Relaxed structures: Immm K2PtS2(001) on R-3m BaTiF6(10-10)

2 cells of K2PtS2(001) on 1 of BaTiF6(10-10), with [010] along [0001]; the film is strained by +1.7% and +1.7% in the plane and −0.7% along its normal. The learned potential PET-MAD placed the film on the substrate, for up to three pairs of terminations. DFT then relaxed up to 6 Å on each side of the interface, with the rest of the substrate held and the rest of the film rigid, and the same atoms of each slab alone.

The interface (9 Ba, 54 F, 20 K, 10 Pt, 20 S and 9 Ti atoms), relaxed in r2SCAN+rVV10:
122
Lattice="7.1765 0 0 0 7.3458 0 0 0 56" pbc="T T F"
F 4.718 0.002 6.533
F 7.165 1.252 7.19
F 0.005 6.113 7.191
Ti 6.004 0.004 7.86
Ba 2.388 0.004 8.143
F 4.875 1.337 8.677
F 7.14 3.68 8.701
F 4.883 6.009 8.678
F 2.309 2.408 9.23
F 2.312 4.944 9.232
F 7.057 0.005 9.457
Ti 1.176 3.676 10.053
Ba 4.8 3.675 10.113
F 2.444 0.002 10.778
F 0.134 2.379 10.893
F 0.132 4.972 10.893
F 4.696 1.285 11.502
F 2.383 3.676 11.509
F 4.697 6.062 11.502
Ba 7.161 0.002 12.195
Ti 3.585 0 12.276
F 4.849 3.673 12.885
F 2.457 1.294 13.005
F 2.457 6.052 13.005
F 7.111 2.379 13.632
F 7.111 4.967 13.632
F 4.719 0 13.752
Ba 2.392 3.673 14.379
Ti 5.981 3.673 14.379
F 0.065 0 15.005
F 4.849 2.379 15.126
F 4.849 4.967 15.126
F 2.327 1.294 15.752
F 2.327 6.052 15.752
F 7.111 3.673 15.872
Ti 1.196 0 16.499
Ba 4.784 0 16.499
F 2.457 3.673 17.126
F 0.065 1.294 17.246
F 0.065 6.052 17.246
F 4.719 2.379 17.873
F 4.719 4.967 17.873
F 2.327 0 17.993
Ba 0 3.673 18.62
Ti 3.588 3.673 18.62
F 4.849 0 19.246
F 2.457 2.379 19.367
F 2.457 4.967 19.367
F 7.111 1.294 19.993
F 7.111 6.052 19.993
F 4.719 3.673 20.113
Ba 2.381 0 20.719
Ti 5.973 0 20.728
F 4.832 1.292 21.476
F 4.832 6.054 21.477
F 0.044 3.674 21.578
F 2.305 2.373 22.176
F 2.306 4.973 22.176
F 7.069 0.001 22.27
Ba 4.791 3.673 22.761
Ti 1.261 3.673 23.019
F 2.398 0 23.499
F 0.154 2.395 23.888
F 0.155 4.952 23.888
F 4.688 1.35 24.208
F 4.688 5.997 24.21
F 2.526 3.674 24.395
Ti 3.588 0.001 24.933
Ba 7.163 0.001 24.961
F 2.458 1.254 25.811
F 2.459 6.094 25.813
F 4.813 0.003 26.343
K 2.61 3.676 27.168
K 2.918 0.006 28.125
S 0.776 1.852 29.329
S 0.776 5.507 29.329
Pt 6.45 0.006 29.378
Pt 6.452 3.679 29.4
S 4.948 1.86 29.457
S 4.948 5.499 29.457
K 2.849 3.68 31.104
K 2.857 0.007 31.269
K 6.464 1.848 32.251
K 6.465 5.513 32.251
S 1.338 0.005 34.037
S 4.39 0.011 34.037
Pt 2.864 1.844 34.035
S 1.338 3.678 34.037
S 4.39 3.684 34.037
Pt 2.864 5.517 34.035
K 6.451 1.844 35.804
K 6.451 5.517 35.804
K 2.863 0.007 36.889
K 2.863 3.68 36.889
Pt 6.453 0.007 38.655
S 0.801 1.847 38.657
S 4.926 1.841 38.657
Pt 6.453 3.68 38.655
S 0.801 5.52 38.657
S 4.926 5.514 38.657
K 2.863 0.008 40.424
K 2.863 3.681 40.424
K 6.451 1.843 41.509
K 6.451 5.516 41.509
S 1.338 0.005 43.277
S 4.39 0.011 43.277
Pt 2.864 1.844 43.275
S 1.338 3.678 43.277
S 4.39 3.684 43.277
Pt 2.864 5.517 43.275
K 6.452 1.845 45.076
K 6.452 5.518 45.076
K 2.858 0.007 46.073
K 2.858 3.68 46.073
Pt 6.451 0.013 47.959
S 0.796 1.85 47.96
S 4.93 1.85 47.957
Pt 6.451 3.686 47.959
S 0.796 5.523 47.96
S 4.93 5.523 47.957
K 2.866 0.017 49.417
K 2.866 3.69 49.417

The strained slab of Immm K2PtS2(001) alone (20 K, 10 Pt and 20 S atoms), relaxed in r2SCAN+rVV10:
50
Lattice="7.1765 0 0 0 7.3458 0 0 0 34.56" pbc="T T F"
K 2.859 0.013 6.526
K 2.859 3.686 6.523
Pt 6.449 0.012 7.971
S 0.791 1.848 7.984
S 4.929 1.848 7.983
Pt 6.448 3.685 7.971
S 0.792 5.521 7.983
S 4.928 5.521 7.982
K 2.86 0.009 9.848
K 2.863 3.683 9.849
K 6.448 1.846 10.832
K 6.45 5.519 10.831
S 1.336 0.005 12.657
S 4.388 0.011 12.657
Pt 2.863 1.844 12.655
S 1.336 3.678 12.657
S 4.388 3.684 12.657
Pt 2.863 5.517 12.655
K 6.449 1.845 14.424
K 6.449 5.518 14.424
K 2.861 0.008 15.508
K 2.861 3.68 15.508
Pt 6.451 0.008 17.275
S 0.8 1.848 17.277
S 4.924 1.842 17.277
Pt 6.451 3.681 17.275
S 0.8 5.521 17.277
S 4.924 5.515 17.277
K 2.861 0.009 19.044
K 2.861 3.681 19.044
K 6.449 1.844 20.128
K 6.449 5.517 20.128
S 1.336 0.005 21.897
S 4.388 0.011 21.897
Pt 2.863 1.844 21.895
S 1.336 3.678 21.897
S 4.388 3.684 21.897
Pt 2.863 5.517 21.895
K 6.45 1.845 23.696
K 6.45 5.518 23.696
K 2.856 0.008 24.693
K 2.856 3.681 24.693
Pt 6.45 0.013 26.578
S 0.794 1.85 26.579
S 4.928 1.85 26.576
Pt 6.45 3.686 26.578
S 0.794 5.523 26.579
S 4.928 5.523 26.576
K 2.865 0.018 28.037
K 2.865 3.691 28.037
